Relaxed structures: Fm-3m BaF2(111) on R-3 Zn2SiO4(12-3-1)

8 cells of BaF2(111) on 1 of Zn2SiO4(12-3-1), with [10-1] along [1-10-1]; the film is strained by +0.7% and −4.0% in the plane and +1.6% along its normal. The learned potential PET-MAD placed the film on the substrate, for up to three pairs of terminations. DFT then relaxed up to 6 Å on each side of the interface, with the rest of the substrate held and the rest of the film rigid, and the same atoms of each slab alone.

The interface (48 Ba, 96 F, 120 O, 30 Si and 60 Zn atoms), relaxed in r2SCAN+rVV10:
354
Lattice="8.6096 0 0 0.6978 14.738 0 0 0 56" pbc="T T F"
O 2.318 1.821 7.383
O 8.661 11.703 7.53
O 5.362 5.875 7.562
O 5.984 11.334 7.617
Zn 4.956 4.077 7.849
Zn 1.699 0.217 7.866
Zn 5.819 9.607 7.858
O 5.978 2.651 8.361
O 0.575 3.594 8.428
Si 7.329 11.87 8.388
O 3.714 13.456 8.419
Zn 1.179 10.652 8.542
Si 1.982 2.853 8.593
O 3.21 3.927 8.693
O 1.234 8.832 8.707
O 6.193 8.142 8.78
O 7.04 13.418 8.837
Si 5.81 6.529 8.936
Zn 5.353 14.205 8.876
Zn 8.803 5.248 9.035
O 1.387 13.931 9.085
O 7.107 5.812 9.622
O 1.545 6.412 9.715
Si 2.686 13.111 9.666
O 7.536 10.989 9.813
Si 5.905 2.159 9.872
O 2.337 11.543 9.875
Zn 8.333 14.374 9.929
O 4.769 0.976 10.023
O 1.854 1.972 10.02
Zn 3.112 5.307 10.02
O 4.646 6.472 10.081
Si 1.341 7.99 10.057
O 7.321 1.465 10.301
Zn 7.091 9.146 10.328
O 8.559 8.138 10.936
O 5.602 3.362 10.979
O 2.568 8.534 11.013
O 3.314 13.795 11.003
Zn 3.125 0.973 11.059
Zn 0.271 2.197 11.125
Zn 6.905 4.761 11.284
Zn 4.319 7.805 11.418
Zn 2.422 10.401 11.492
O 5.615 9.268 11.596
Zn 8.03 11.657 11.598
O 8.624 13.494 11.647
O 8.709 4.061 11.741
O 2.739 4.499 11.744
Zn 4.262 3.505 12.421
O 0.776 10.611 12.513
O 3.904 11.126 12.498
Si 1.364 4.668 12.597
O 6.593 6.13 12.615
Zn 8.136 7.305 12.635
O 0.324 0.999 12.767
O 3.682 1.689 12.765
Si 5.323 10.367 12.773
O 6.497 11.494 12.79
Zn 3.538 13.008 12.766
O 1.096 6.221 12.997
Si 9.188 14.179 13.013
O 4.148 6.926 13.124
O 1.824 13.317 13.616
Si 5.394 6.064 13.727
O 4.877 14.022 13.743
O 1.593 3.816 13.975
O 4.951 4.506 13.974
Zn 2.435 7.235 13.974
O 8.085 8.749 13.95
Si 0.649 9.876 13.968
Si 3.905 0.837 14.145
Zn 6.459 12.935 14.094
O 7.998 14.112 14.136
O 2.076 9.121 14.241
O 5.185 9.643 14.227
Zn 1.02 1.995 14.301
O 2.526 0.986 15.003
O 5.172 1.456 14.98
O 5.956 6.732 15.101
Zn 6.537 8.586 15.127
O 8.985 10.987 15.14
Zn 3.558 9.816 15.276
Zn 1.681 12.431 15.341
Zn 6.928 0.709 15.489
Zn 5.052 3.324 15.553
O 8.234 2.154 15.689
Zn 2.073 4.554 15.702
O 2.654 6.408 15.728
O 3.438 11.684 15.849
O 6.083 12.154 15.827
Zn 7.589 11.145 16.529
O 3.425 3.498 16.603
O 6.533 4.019 16.588
Zn 2.15 0.206 16.736
Si 4.704 12.303 16.684
O 1.309 13.766 16.694
Si 7.96 3.265 16.862
O 0.525 4.391 16.879
Zn 6.175 5.905 16.855
O 3.659 8.634 16.856
O 7.017 9.324 16.854
Si 3.216 7.076 17.102
O 4.431 13.857 17.086
O 7.483 14.561 17.213
O 4.462 6.215 17.705
O 7.514 6.919 17.832
Si 8.729 13.7 17.817
O 2.112 1.646 18.04
Zn 5.072 0.132 18.064
Si 3.287 2.773 18.057
O 4.928 11.451 18.064
O 8.286 12.142 18.063
Zn 0.487 5.832 18.183
O 2.026 7.01 18.225
Si 7.24 8.472 18.234
O 4.713 2.018 18.331
O 7.822 2.54 18.316
Zn 4.356 9.63 18.39
O 5.862 8.621 19.092
O 8.507 9.091 19.069
Zn 0.564 1.484 19.217
O 3.013 3.884 19.23
O 0.681 14.367 19.19
Zn 6.195 2.713 19.366
Zn 4.319 5.329 19.43
Zn 1.654 8.344 19.578
Zn 8.387 10.96 19.642
O 2.96 9.789 19.778
Zn 5.408 12.189 19.791
O 5.989 14.043 19.818
O 6.075 4.581 19.939
O 8.72 5.052 19.916
Zn 1.617 4.043 20.618
O 6.76 11.133 20.692
O 1.259 11.655 20.677
Si 7.341 5.201 20.773
O 3.947 6.663 20.783
Zn 5.486 7.841 20.825
O 6.296 1.531 20.945
O 1.044 2.221 20.944
Zn 0.9 13.54 20.944
Si 2.686 10.9 20.951
O 3.86 12.027 20.968
O 7.068 6.754 21.176
Si 6.551 14.711 21.191
O 1.511 7.458 21.302
O 7.797 13.85 21.795
Si 2.757 6.597 21.906
O 2.24 14.554 21.922
O 2.315 5.039 22.147
Zn 8.405 7.775 22.133
O 5.424 9.26 22.132
Si 6.601 10.384 22.131
O 7.541 4.355 22.164
Si 1.256 1.367 22.316
Zn 3.819 13.473 22.268
O 5.34 14.667 22.29
O 8.043 9.657 22.379
O 2.54 10.164 22.406
Zn 6.939 2.547 22.531
O 8.462 1.502 23.111
O 2.494 1.97 23.229
O 3.322 7.256 23.286
Zn 3.885 9.112 23.331
O 6.286 11.456 23.322
Zn 0.896 10.393 23.423
Zn 7.598 12.879 23.466
Zn 4.329 1.256 23.642
Zn 2.384 3.88 23.741
O 5.517 2.764 23.932
Zn 7.932 5.126 23.906
O 8.425 7.02 23.926
O 0.771 12.249 24.003
O 3.41 12.656 23.952
O 0.739 4.072 24.741
Zn 4.805 11.575 24.677
O 7.194 14.31 24.679
Zn 8.132 0.545 24.752
O 3.789 4.589 24.858
Si 2.066 12.789 24.884
O 6.348 5.075 25.047
O 0.763 9.267 25.048
Si 5.239 3.869 25.136
Zn 3.51 6.489 25.074
O 4.267 9.751 25.139
O 4.098 0.245 25.331
Si 0.423 7.7 25.27
O 1.827 14.365 25.269
O 7.923 2.09 25.84
O 1.759 6.884 25.776
Zn 2.446 0.907 25.896
Si 6.107 14.169 25.89
O 5.789 12.563 26.04
Si 0.47 3.184 26.105
O 2.317 11.916 26.195
Zn 6.348 6.424 26.444
O 4.667 7.441 26.361
Zn 1.581 10.245 26.531
O 1.836 2.48 26.622
O 5.19 3.245 26.629
O 8.042 7.356 26.556
Si 4.319 9.039 26.628
Zn 0.771 5.826 27.006
Zn 6.479 1.937 27.075
O 5.984 0.085 27.23
O 8.502 4.21 27.216
Zn 6.519 11.247 27.2
O 2.926 9.205 27.473
F 8.377 10.665 27.488
O 5.487 9.698 27.56
F 6.124 5.697 28.288
F 3.582 1.492 28.739
F 1.728 5.617 28.687
F 7.62 1.832 28.758
F 6.263 12.455 28.792
Ba 3.798 4.02 28.946
F 2.043 12.884 29.048
Ba 1.369 0.614 29.61
Ba 7.964 4.257 29.747
Ba 6.054 7.947 29.713
Ba 4.023 11.409 29.683
Ba 5.576 0.384 29.805
Ba 2.029 7.906 29.775
Ba 8.518 11.836 29.875
F 4.052 6.344 30.31
F 1.599 3.111 30.417
F 8.281 6.822 30.449
F 5.728 3.037 30.454
F 1.721 10.313 30.569
F 6.553 10.317 30.571
F 4.175 13.918 30.621
F 8.542 14.229 30.694
F 4.056 9.055 30.817
F 1.438 0.583 32.261
F 8.043 4.22 32.34
F 1.765 7.836 32.35
F 6.167 7.822 32.327
F 4.106 11.601 32.319
F 5.7 0.524 32.411
F 3.751 4.211 32.386
F 8.441 11.634 32.444
Ba 1.618 3.019 33.223
Ba 3.943 6.663 33.177
Ba 6.216 10.332 33.233
Ba 5.844 3.006 33.252
Ba 8.235 6.67 33.307
Ba 1.965 10.326 33.267
Ba 4.226 14.035 33.286
Ba 8.569 14.085 33.343
F 3.714 1.77 34.193
F 8.018 1.77 34.193
F 1.736 5.454 34.193
F 6.041 5.454 34.193
F 4.063 9.139 34.193
F 8.367 9.139 34.193
F 2.085 12.823 34.193
F 6.39 12.823 34.193
F 1.563 2.987 35.95
F 5.868 2.987 35.95
F 3.89 6.672 35.95
F 8.195 6.672 35.95
F 1.912 10.356 35.95
F 6.217 10.356 35.95
F 4.239 14.041 35.95
F 8.544 14.041 35.95
Ba 3.686 1.764 36.877
Ba 7.991 1.764 36.877
Ba 1.708 5.449 36.877
Ba 6.013 5.449 36.877
Ba 4.035 9.133 36.877
Ba 8.34 9.133 36.877
Ba 2.057 12.818 36.877
Ba 6.362 12.818 36.877
F 1.503 0.541 37.803
F 5.808 0.541 37.803
F 3.83 4.226 37.803
F 8.135 4.226 37.803
F 1.852 7.91 37.803
F 6.157 7.91 37.803
F 4.179 11.595 37.803
F 8.484 11.595 37.803
F 3.658 1.759 39.56
F 7.962 1.759 39.56
F 1.68 5.443 39.56
F 5.984 5.443 39.56
F 4.006 9.128 39.56
F 8.311 9.128 39.56
F 2.029 12.812 39.56
F 6.333 12.812 39.56
Ba 1.475 0.536 40.487
Ba 5.78 0.536 40.487
Ba 3.802 4.22 40.487
Ba 8.107 4.22 40.487
Ba 1.824 7.905 40.487
Ba 6.129 7.905 40.487
Ba 4.151 11.589 40.487
Ba 8.456 11.589 40.487
F 1.619 2.998 41.413
F 5.924 2.998 41.413
F 3.946 6.682 41.413
F 8.251 6.682 41.413
F 1.968 10.367 41.413
F 6.273 10.367 41.413
F 4.295 14.051 41.413
F 8.6 14.051 41.413
F 1.447 0.531 43.17
F 5.752 0.531 43.17
F 3.774 4.215 43.17
F 8.079 4.215 43.17
F 1.796 7.9 43.17
F 6.101 7.9 43.17
F 4.123 11.584 43.17
F 8.428 11.584 43.17
Ba 1.605 2.995 44.109
Ba 5.909 2.995 44.109
Ba 3.932 6.68 44.109
Ba 8.236 6.68 44.109
Ba 1.954 10.364 44.109
Ba 6.258 10.364 44.109
Ba 4.28 14.049 44.109
Ba 8.585 14.049 44.109
F 3.729 1.774 45.055
F 8.034 1.774 45.055
F 1.751 5.458 45.055
F 6.056 5.458 45.055
F 4.078 9.143 45.055
F 8.383 9.143 45.055
F 2.1 12.827 45.055
F 6.405 12.827 45.055
F 1.582 2.995 46.767
F 5.886 2.995 46.767
F 3.909 6.68 46.767
F 8.213 6.68 46.767
F 1.931 10.364 46.767
F 6.235 10.364 46.767
F 4.257 14.049 46.767
F 8.562 14.049 46.767
Ba 3.709 1.775 47.716
Ba 8.014 1.775 47.716
Ba 1.731 5.459 47.716
Ba 6.035 5.459 47.716
Ba 4.058 9.144 47.716
Ba 8.362 9.144 47.716
Ba 2.08 12.828 47.716
Ba 6.385 12.828 47.716
F 1.52 0.549 48.591
F 5.824 0.549 48.591
F 3.847 4.234 48.591
F 8.151 4.234 48.591
F 1.869 7.918 48.591
F 6.173 7.918 48.591
F 4.195 11.603 48.591
F 8.5 11.603 48.591

The strained slab of Fm-3m BaF2(111) alone (48 Ba and 96 F atoms), relaxed in r2SCAN+rVV10:
144
Lattice="8.6096 0 0 0.6978 14.738 0 0 0 33.6" pbc="T T F"
F 3.652 1.756 6.894
F 7.957 1.757 6.892
F 1.675 5.442 6.892
F 5.98 5.442 6.892
F 4.002 9.126 6.892
F 8.306 9.125 6.892
F 2.023 12.811 6.891
F 6.329 12.81 6.894
Ba 1.464 0.532 7.766
Ba 5.769 0.531 7.766
Ba 3.789 4.216 7.766
Ba 8.094 4.217 7.766
Ba 1.812 7.901 7.765
Ba 6.117 7.9 7.766
Ba 4.137 11.584 7.766
Ba 8.443 11.584 7.765
F 1.613 2.994 8.714
F 5.918 2.995 8.715
F 3.94 6.68 8.715
F 8.245 6.679 8.715
F 1.961 10.364 8.714
F 6.267 10.364 8.715
F 4.288 14.047 8.716
F 8.595 14.049 8.715
F 1.444 0.532 10.427
F 5.749 0.531 10.427
F 3.77 4.216 10.427
F 8.075 4.217 10.427
F 1.792 7.9 10.426
F 6.097 7.901 10.426
F 4.117 11.584 10.427
F 8.424 11.585 10.427
Ba 1.593 2.994 11.373
Ba 5.898 2.994 11.373
Ba 3.92 6.679 11.373
Ba 8.225 6.679 11.373
Ba 1.943 10.364 11.373
Ba 6.247 10.362 11.373
Ba 4.269 14.047 11.374
Ba 8.574 14.047 11.373
F 3.726 1.774 12.311
F 8.031 1.774 12.311
F 1.748 5.458 12.311
F 6.053 5.458 12.311
F 4.075 9.143 12.311
F 8.38 9.143 12.311
F 2.097 12.828 12.311
F 6.402 12.828 12.311
F 1.576 2.992 14.068
F 5.881 2.992 14.068
F 3.903 6.676 14.068
F 8.208 6.676 14.068
F 1.925 10.361 14.068
F 6.23 10.361 14.068
F 4.252 14.045 14.068
F 8.557 14.045 14.068
Ba 3.699 1.768 14.995
Ba 8.004 1.768 14.995
Ba 1.721 5.453 14.995
Ba 6.026 5.453 14.995
Ba 4.048 9.137 14.995
Ba 8.352 9.137 14.995
Ba 2.07 12.822 14.995
Ba 6.375 12.822 14.995
F 1.516 0.546 15.921
F 5.821 0.546 15.921
F 3.843 4.23 15.921
F 8.148 4.23 15.921
F 1.865 7.915 15.921
F 6.17 7.915 15.921
F 4.192 11.599 15.921
F 8.496 11.599 15.921
F 3.67 1.763 17.678
F 7.975 1.763 17.678
F 1.692 5.448 17.678
F 5.997 5.448 17.678
F 4.019 9.132 17.678
F 8.324 9.132 17.678
F 2.041 12.817 17.678
F 6.346 12.817 17.678
Ba 1.488 0.54 18.605
Ba 5.793 0.54 18.605
Ba 3.815 4.225 18.605
Ba 8.12 4.225 18.605
Ba 1.837 7.909 18.605
Ba 6.142 7.909 18.605
Ba 4.164 11.594 18.605
Ba 8.469 11.594 18.605
F 1.632 3.002 19.531
F 5.937 3.002 19.531
F 3.959 6.687 19.531
F 8.264 6.687 19.531
F 1.981 10.371 19.531
F 6.286 10.371 19.531
F 4.308 14.056 19.531
F 8.613 14.056 19.531
F 1.46 0.535 21.288
F 5.764 0.535 21.288
F 3.787 4.22 21.288
F 8.091 4.22 21.288
F 1.809 7.904 21.288
F 6.113 7.904 21.288
F 4.136 11.589 21.288
F 8.44 11.589 21.288
Ba 1.617 3 22.227
Ba 5.922 3 22.227
Ba 3.944 6.684 22.227
Ba 8.249 6.684 22.227
Ba 1.966 10.369 22.227
Ba 6.271 10.369 22.227
Ba 4.293 14.053 22.227
Ba 8.598 14.053 22.227
F 3.742 1.778 23.173
F 8.047 1.778 23.173
F 1.764 5.463 23.173
F 6.069 5.463 23.173
F 4.091 9.147 23.173
F 8.396 9.147 23.173
F 2.113 12.832 23.173
F 6.418 12.832 23.173
F 1.594 3 24.885
F 5.899 3 24.885
F 3.921 6.684 24.885
F 8.226 6.684 24.885
F 1.943 10.369 24.885
F 6.248 10.369 24.885
F 4.27 14.053 24.885
F 8.575 14.053 24.885
Ba 3.721 1.779 25.834
Ba 8.026 1.779 25.834
Ba 1.743 5.464 25.834
Ba 6.048 5.464 25.834
Ba 4.07 9.148 25.834
Ba 8.375 9.148 25.834
Ba 2.092 12.833 25.834
Ba 6.397 12.833 25.834
F 1.532 0.554 26.709
F 5.837 0.554 26.709
F 3.859 4.238 26.709
F 8.164 4.238 26.709
F 1.881 7.923 26.709
F 6.186 7.923 26.709
F 4.208 11.607 26.709
F 8.513 11.607 26.709
